Relaxed surfaces of GeGaAl2As3Si (R3m)

Miller indices refer to the conventional cell with roughly a = 4.0 Å, c = 39.2 Å. A slab's termination, or an adsorbate's site, needn't be the most stable one. Unless it was free, the lattice is the bulk crystal's, which may come from another functional.

A (1 0 -1 16) slab (12 Al, 18 As, 6 Ga, 6 Ge and 6 Si atoms), relaxed in r2SCAN with the first 16 atoms held:
48
Lattice="3.9905 0 0 0 22.5989 0 0 0 24.0066" pbc="T T F"
Al 0 0.036 11.011
As 1.995 4.269 11.016
Al 0 5.697 10.994
As 1.995 9.928 11.003
Ga 0 11.364 10.969
Si 1.995 15.585 10.993
Ge 0 16.966 11.038
As 1.995 21.215 11.021
As 0 1.435 13.02
Al 1.995 2.854 13.01
As 0 7.088 13.015
Al 1.995 8.516 12.994
As 0 12.747 13.002
Ga 1.995 14.183 12.969
Si 0 18.404 12.992
Ge 1.995 19.784 13.037
As 1.995 4.113 6.788
Si 1.995 9.92 6.849
As 1.995 15.383 6.775
As 1.995 21.04 6.804
Al 0 16.559 7.44
Ga 0 5.306 7.473
Ge 0 11.047 7.52
Al 0 22.214 7.47
Al 1.995 2.91 8.929
Ga 1.995 8.597 8.893
Al 1.995 19.831 8.948
As 0 1.47 9.014
As 0 7.142 9.019
Si 0 12.858 9.015
Ge 1.995 14.215 9.007
As 0 18.407 9.014
As 1.995 4.332 15.016
As 1.995 9.957 14.999
As 1.995 15.618 14.99
Ga 0 17.054 15.028
Si 1.995 21.194 14.993
Ge 0 22.554 15.041
Al 0 5.784 15.119
Al 0 11.393 15.079
Ge 1.995 2.386 16.428
Al 1.995 13.78 16.543
Al 1.995 8.143 16.574
Ga 1.995 19.395 16.602
Si 0 1.263 17.127
As 0 12.609 17.217
As 0 18.189 17.248
As 0 6.963 17.264

A (11-20) slab (12 Al, 18 As, 6 Ga, 6 Ge and 6 Si atoms), relaxed in r2SCAN:
48
Lattice="6.9118 0 0 2.3039 13.0764 0 0 0 23.9163" pbc="T T F"
As 6.843 2.447 6.741
As 2.244 5.776 6.708
As 4.561 9.085 6.717
Si 6.821 12.434 6.801
Al 2.033 3.485 7.408
Al 4.339 6.787 7.394
Ga 6.662 10.082 7.433
Ge 6.639 0.163 7.52
Al 5.838 3.249 8.85
Al 1.247 6.514 8.84
Ga 3.554 9.817 8.869
As 3.53 2.446 9.001
As 5.838 5.7 8.963
As 8.16 8.957 8.977
Si 3.586 12.242 8.998
Ge 5.86 13.061 8.952
As 6.971 2.446 10.904
As 2.365 5.714 10.916
As 4.686 8.983 10.923
Si 6.992 12.277 10.95
Al 2.375 3.27 11.01
Al 4.686 6.537 10.994
Ga 6.999 9.84 10.994
Ge 2.376 13.047 10.971
Al 5.83 3.27 12.906
Al 1.23 6.537 12.922
Ga 3.544 9.84 12.923
Ge 5.832 13.047 12.945
As 3.515 2.446 13.013
As 5.821 5.714 13
As 8.142 8.983 12.994
Si 3.536 12.277 12.966
As 6.986 2.446 14.915
As 4.704 8.957 14.939
Si 7.042 12.242 14.918
As 2.382 5.7 14.953
Ga 7.01 9.817 15.047
Ge 2.404 13.061 14.964
Al 2.382 3.249 15.066
Al 4.702 6.514 15.076
Ge 3.183 0.163 16.397
Al 5.489 3.485 16.508
Al 7.795 6.787 16.522
Ga 3.206 10.082 16.484
Si 3.365 12.434 17.115
As 3.387 2.447 17.175
As 5.7 5.776 17.208
As 8.016 9.085 17.2

A (11-23) slab (12 Al, 18 As, 6 Ga, 6 Ge and 6 Si atoms), relaxed in r2SCAN with the first 18 atoms held:
48
Lattice="6.9118 0 0 -1.152 13.2278 0 0 0 25.4016" pbc="T T F"
Ge 5.76 12.632 10.542
As 0 1.849 10.915
Al 2.304 2.669 11.04
As 2.304 5.087 11.409
Al 4.608 5.921 11.536
As 4.608 8.334 11.904
Ga 0 9.182 12.034
Si 0 11.578 12.399
Ge 2.304 12.332 12.514
As 3.456 1.548 12.887
Al 5.76 2.368 13.012
As 5.76 4.786 13.381
Al 1.152 5.62 13.509
As 1.152 8.033 13.877
Ga 3.456 8.881 14.006
Si 3.456 11.277 14.372
Ge 5.76 12.031 14.487
As 0 1.247 14.86
As 0.227 1.444 7.115
As 2.109 5.577 7.226
Al 1.946 3.151 7.602
As 4.342 8.96 7.691
Al 4.232 6.526 8.007
Ga -0.462 10.002 8.325
Si -0.115 12.578 8.36
Ge 2.211 12.919 8.753
Al 5.926 2.754 8.912
As 3.589 2.077 8.979
As 5.779 5.24 9.369
Al 1.144 6.185 9.435
As 1.079 8.678 9.821
Ga 3.447 9.439 9.984
Si 3.467 11.819 10.441
Al 2.338 2 15.084
As 2.343 4.454 15.347
Al 4.702 5.125 15.615
As 4.69 7.598 15.783
Ga 0.013 8.616 16.069
Si -0.093 11.046 16.405
Ge 2.199 11.932 16.4
Al 5.621 1.677 16.896
As 3.279 1.042 17.101
Al 0.853 5.254 17.091
Ga 3.176 8.433 17.447
As 5.727 4.07 17.606
Si 3.731 10.784 17.802
Ge 5.394 12.428 17.814
As 1.05 7.498 18.059

A (1 0 -1 10) slab (8 Al, 12 As, 4 Ga, 4 Ge and 4 Si atoms), relaxed in r2SCAN with the first 16 atoms held:
32
Lattice="3.9905 0 0 0 17.4268 0 0 0 23.3546" pbc="T T F"
As 0 2.795 9.582
Si 1.995 11.529 9.563
Al 1.995 4.19 9.888
Ge 0 12.863 9.924
As 0 8.306 10.868
As 1.995 17.003 10.882
Al 0 0.96 11.198
Ga 1.995 9.711 11.165
As 1.995 5.079 12.175
Si 0 13.814 12.156
Al 0 6.474 12.481
Ge 1.995 15.147 12.517
As 0 1.86 13.475
As 1.995 10.59 13.461
Al 1.995 3.244 13.791
Ga 0 11.996 13.758
As 1.995 0.266 6.813
Ge 1.995 10.536 7.369
Al 0 1.232 7.706
Si 0 9.308 7.81
As 1.995 5.784 8.037
As 0 14.523 8.154
Al 1.995 15.904 8.548
Ga 0 6.994 8.671
Al 1.995 8.589 14.665
Si 1.995 16.121 14.77
As 0 7.284 14.92
Ge 0 17.406 15.079
Ga 1.995 13.947 15.837
Al 0 5.043 15.893
As 1.995 3.795 16.243
As 0 12.597 16.185

A (11-20) slab (8 Al, 12 As, 4 Ga, 4 Ge and 4 Si atoms), relaxed in RPBE:
32
Lattice="7.043 0 0 2.3477 13.3109 0 0 0 20.0394" pbc="T T F"
As 7.021 2.484 6.718
As 2.332 5.854 6.696
As 4.682 9.199 6.681
Si 6.992 12.646 6.776
Ga 6.824 10.236 7.437
Ge 6.817 0.151 7.519
Al 2.099 3.541 7.47
Al 4.453 6.883 7.451
Al 5.995 3.295 8.857
Al 1.319 6.591 8.86
Ga 3.662 9.949 8.879
As 5.985 5.786 9.045
As 8.34 9.081 9.039
Si 3.677 12.437 9.041
Ge 5.994 13.279 8.967
As 3.634 2.488 9.084
As 7.155 2.488 10.956
As 2.463 5.786 10.995
As 4.819 9.081 11.001
Si 7.198 12.437 10.998
Ge 2.472 13.279 11.072
Al 2.473 3.295 11.182
Al 4.841 6.591 11.179
Ga 7.183 9.949 11.16
Ge 3.296 0.151 12.52
Al 5.62 3.541 12.569
Al 7.975 6.883 12.589
Ga 3.303 10.236 12.603
As 3.5 2.484 13.321
As 5.854 5.854 13.343
Si 3.47 12.646 13.263
As 8.204 9.199 13.358

A (11-20) slab with N added as an adsorbate (8 Al, 12 As, 4 Ga, 4 Ge, 1 N and 4 Si atoms, net moment 1 μB), relaxed in RPBE with the first 16 atoms held:
33
Lattice="7.043 0 0 2.3477 13.3109 0 0 0 20.0394" pbc="T T F"
As 2.332 5.854 5.446
As 4.682 9.199 5.431
As 7.021 2.484 5.468
Si 6.992 12.646 5.526
Al 2.099 3.541 6.22
Al 4.453 6.883 6.201
Ga 6.824 10.236 6.187
Ge 6.817 0.151 6.269
Al 5.995 3.295 7.607
Al 1.319 6.591 7.61
Ga 3.662 9.949 7.629
Ge 5.994 13.279 7.717
As 3.634 2.488 7.834
As 5.985 5.786 7.795
As 8.34 9.081 7.789
Si 3.677 12.437 7.791
As 7.184 2.515 9.715
As 2.449 5.787 9.726
As 4.797 9.034 9.705
Ge 0.08 0 9.751
Si 7.144 12.508 9.792
Al 2.524 3.299 9.943
Al 4.833 6.573 9.898
Ga 7.15 9.986 9.934
Al 5.661 3.649 11.3
Al 7.923 6.867 11.282
Ga 3.235 9.714 11.504
Si 4.037 12.666 11.585
Ge 3.873 0.333 11.786
As 3.564 2.755 12.133
As 5.837 5.918 12.089
As 8.039 9.121 12.158
N 3.985 11.204 12.287

A (11-20) slab with N added as an adsorbate (8 Al, 12 As, 4 Ga, 4 Ge, 1 N and 4 Si atoms, net moment 1 μB), relaxed in RPBE with the first 16 atoms held:
33
Lattice="7.043 0 0 2.3477 13.3109 0 0 0 20.0394" pbc="T T F"
As 2.332 5.854 5.446
As 4.682 9.199 5.431
As 7.021 2.484 5.468
Si 6.992 12.646 5.526
Al 2.099 3.541 6.22
Al 4.453 6.883 6.201
Ga 6.824 10.236 6.187
Ge 6.817 0.151 6.269
Al 5.995 3.295 7.607
Al 1.319 6.591 7.61
Ga 3.662 9.949 7.629
Ge 5.994 13.279 7.717
As 3.634 2.488 7.834
As 5.985 5.786 7.795
As 8.34 9.081 7.789
Si 3.677 12.437 7.791
As 7.135 2.515 9.72
As 2.443 5.771 9.738
Ge 0.117 0.012 9.785
As 4.818 9.073 9.756
Si 7.124 12.467 9.783
Al 4.82 6.577 9.918
Ga 7.2 9.97 9.914
Al 2.487 3.278 9.961
N 3.702 13.054 11.199
Al 5.557 3.514 11.34
Al 7.91 6.825 11.308
Ge 3.345 0.094 11.571
Ga 3.374 9.791 11.675
As 3.446 2.539 12.146
As 5.799 5.831 12.094
As 8.094 9.117 12.151
Si 3.956 12.086 12.631

A (11-20) slab with N added as an adsorbate (8 Al, 12 As, 4 Ga, 4 Ge, 1 N and 4 Si atoms, net moment 1 μB), relaxed in RPBE with the first 16 atoms held:
33
Lattice="7.043 0 0 2.3477 13.3109 0 0 0 20.0394" pbc="T T F"
As 2.332 5.854 5.446
As 4.682 9.199 5.431
As 7.021 2.484 5.468
Si 6.992 12.646 5.526
Al 2.099 3.541 6.22
Al 4.453 6.883 6.201
Ga 6.824 10.236 6.187
Ge 6.817 0.151 6.269
Al 5.995 3.295 7.607
Al 1.319 6.591 7.61
Ga 3.662 9.949 7.629
Ge 5.994 13.279 7.717
As 3.634 2.488 7.834
As 5.985 5.786 7.795
As 8.34 9.081 7.789
Si 3.677 12.437 7.791
As 7.196 2.496 9.71
As 2.465 5.784 9.737
Si 7.24 12.467 9.685
As 4.793 9.071 9.751
Ge 2.485 13.28 9.803
Al 2.525 3.301 9.939
Al 4.845 6.586 9.917
Ga 7.161 9.971 9.922
Al 5.68 3.615 11.283
Al 7.93 6.829 11.302
Ga 3.121 9.936 11.373
Ge 3.783 0.318 11.513
Si 3.425 12.324 11.924
As 3.586 2.667 12.136
As 5.835 5.878 12.104
As 8.037 9.094 12.159
N 4.978 12.645 12.449

A (11-20) slab (8 Al, 12 As, 4 Ga, 4 Ge and 4 Si atoms), relaxed in RPBE with the first 16 atoms held:
32
Lattice="7.043 0 0 2.3477 13.3109 0 0 0 20.0394" pbc="T T F"
As 2.332 5.854 5.446
As 4.682 9.199 5.431
As 7.021 2.484 5.468
Si 6.992 12.646 5.526
Al 2.099 3.541 6.22
Al 4.453 6.883 6.201
Ga 6.824 10.236 6.187
Ge 6.817 0.151 6.269
Al 5.995 3.295 7.607
Al 1.319 6.591 7.61
Ga 3.662 9.949 7.629
Ge 5.994 13.279 7.717
As 3.634 2.488 7.834
As 5.985 5.786 7.795
As 8.34 9.081 7.789
Si 3.677 12.437 7.791
Ge 6.957 0.072 9.72
As 7.155 2.565 9.728
As 2.466 5.778 9.731
As 4.908 8.994 9.665
Si 6.975 12.497 9.817
Al 4.853 6.536 9.923
Ga 7.216 10.023 9.883
Al 2.526 3.279 9.974
Si 4.084 12.455 11.01
Ga 3.352 10.088 11.184
Al 8.017 6.927 11.314
Al 5.609 3.615 11.367
Ge 3.734 0.067 12.01
As 3.518 2.62 12.133
As 5.898 5.934 12.107
As 8.265 9.264 12.091
